Relaxed point defects in LaNiGe2 (Cmcm)

Each is one defect in a periodic cell, named by the atoms that it adds and removes. Nearby atoms may have rearranged, and its site needn't be the most stable one. Unless it was free, the lattice is the bulk crystal's, which may come from another functional.

One La vacancy (Ge24La11Ni12), relaxed in r2SCAN:
47
Lattice="8.6584 0 -4.2385 2.1646 -8.4271 -4.2385 -8.6584 0 -8.4769" pbc="T T T"
Ge 0.061 -7.687 -13.817
Ge 4.242 -7.69 -13.822
Ni -0.01 -5.346 -13.766
La -2.189 -6.588 -11.662
La 2.162 -6.586 -11.684
Ge -4.431 -4.3 -11.653
Ge -0.015 -4.227 -11.656
Ni -2.186 -3.094 -11.652
Ni 2.156 -3.099 -11.681
Ge -2.209 -0.742 -11.662
Ge -6.489 -4.282 -9.62
Ge -0.009 -7.702 -9.537
Ge 4.338 -7.689 -9.533
Ge 8.742 -7.691 -9.489
Ni -4.309 -5.353 -9.523
Ni 0.009 -5.346 -9.537
Ni 4.323 -5.336 -9.538
Ge -2.158 -4.212 -9.537
Ge 2.163 -4.206 -9.537
La -4.337 -1.86 -9.547
La -0.001 -1.838 -9.55
La 4.334 -1.849 -9.538
La -2.163 -6.597 -7.417
La 2.161 -6.575 -7.39
La 6.517 -6.579 -7.41
Ge -4.327 -4.218 -7.418
Ge -0.002 -4.213 -7.419
Ge 4.341 -4.214 -7.421
Ni -2.162 -3.078 -7.418
Ni 2.168 -3.093 -7.394
Ni 6.517 -3.087 -7.415
Ge -6.442 -0.742 -7.425
Ge -2.172 -0.72 -7.443
Ge 2.166 -0.728 -7.435
Ge 4.251 -7.672 -5.257
Ni -0.02 -5.354 -5.314
Ni 4.336 -5.334 -5.312
Ge -2.162 -4.206 -5.295
Ge 6.496 -4.201 -5.296
La 4.313 -1.866 -5.288
La 8.671 -1.855 -5.296
La 0.009 -1.843 -5.29
Ge 2.151 -4.274 -5.212
Ge 0.09 -4.294 -3.183
Ni 2.157 -3.013 -3.175
Ge 2.177 -0.682 -3.152
Ge -2.166 -0.728 -3.146

One Ni vacancy (Ge24La12Ni11), relaxed in r2SCAN:
47
Lattice="8.6584 0 -4.2385 2.1646 -8.4271 -4.2385 -8.6584 0 -8.4769" pbc="T T T"
Ge 0.014 -7.694 -13.787
Ge 4.321 -7.684 -13.784
Ni 0.032 -5.33 -13.798
La -6.489 -6.597 -11.66
La -2.136 -6.616 -11.67
Ge -4.263 -4.198 -11.654
Ge 0.026 -4.23 -11.662
Ge 4.309 -4.223 -11.667
Ni -2.126 -3.079 -11.655
Ge -2.129 -0.725 -11.665
La 2.171 -6.622 -11.636
Ni 2.165 -3.069 -11.646
Ni -4.349 -5.325 -9.564
Ge -2.158 -4.22 -9.55
La -4.332 -1.835 -9.551
Ge -0.007 -7.707 -9.532
Ge 4.331 -7.696 -9.519
Ge 8.662 -7.683 -9.53
Ni 0 -5.343 -9.538
Ni 4.324 -5.329 -9.541
Ge -6.484 -4.187 -9.515
Ge 2.163 -4.213 -9.538
Ge 6.49 -4.218 -9.522
La 0.005 -1.834 -9.534
La 4.329 -1.83 -9.541
La -2.169 -6.585 -7.411
La 2.159 -6.621 -7.432
La 6.466 -6.617 -7.408
Ge 0.018 -4.227 -7.411
Ge 4.303 -4.233 -7.409
Ge 8.593 -4.205 -7.414
Ni -2.164 -3.113 -7.419
Ni 2.164 -3.069 -7.432
Ni 6.456 -3.08 -7.414
Ge -2.16 -0.75 -7.42
Ge -6.494 -0.717 -7.413
Ge 2.169 -0.714 -7.423
Ge 4.316 -7.683 -5.308
Ni 0.023 -5.324 -5.27
Ni 4.303 -5.317 -5.266
Ge 2.161 -4.182 -5.32
Ge 6.497 -4.222 -5.296
La 0.003 -1.841 -5.283
La 4.32 -1.837 -5.279
La 8.668 -1.844 -5.313
Ge 2.162 -0.751 -3.173
Ge -2.196 -0.723 -3.163

One Ge vacancy (Ge23La12Ni12), relaxed in r2SCAN:
47
Lattice="8.6584 0 -4.2385 2.1646 -8.4271 -4.2385 -8.6584 0 -8.4769" pbc="T T T"
Ge 0.005 -7.693 -13.781
Ge 4.325 -7.676 -13.779
Ni -0.01 -5.336 -13.773
Ge 2.158 -4.203 -13.735
La -6.491 -6.608 -11.667
La -2.173 -6.585 -11.668
Ge -4.302 -4.19 -11.657
Ge 0.014 -4.207 -11.655
Ni -2.154 -3.074 -11.66
Ge -2.199 -0.724 -11.665
La 2.179 -6.588 -11.642
Ni 2.17 -3.057 -11.631
Ge 4.333 -7.748 -9.555
Ge -0.008 -7.692 -9.534
Ge 8.654 -7.699 -9.536
Ni -4.333 -5.326 -9.539
Ni 0 -5.336 -9.537
Ni 4.337 -5.35 -9.546
Ge -2.169 -4.194 -9.538
Ge 2.173 -4.214 -9.531
La -4.367 -1.827 -9.527
La -0.005 -1.832 -9.538
La 4.34 -1.832 -9.53
La -2.169 -6.585 -7.408
La 2.203 -6.601 -7.425
La 6.443 -6.602 -7.413
Ge -4.335 -4.198 -7.423
Ge 0.015 -4.213 -7.413
Ge 4.314 -4.205 -7.415
Ge 8.611 -4.213 -7.421
Ni -2.162 -3.081 -7.413
Ni 2.163 -3.057 -7.437
Ni 6.478 -3.077 -7.414
Ge -6.492 -0.688 -7.391
Ge -2.159 -0.726 -7.414
Ge 2.173 -0.682 -7.443
Ge 4.324 -7.753 -5.278
Ni 0.006 -5.353 -5.301
Ni 4.332 -5.355 -5.288
Ge -2.151 -4.209 -5.291
Ge 2.168 -4.217 -5.343
Ge 6.485 -4.199 -5.301
La 0.039 -1.837 -5.308
La 4.299 -1.835 -5.316
La 8.689 -1.838 -5.284
Ni 2.154 -3.271 -3.184
Ge -2.123 -0.725 -3.171
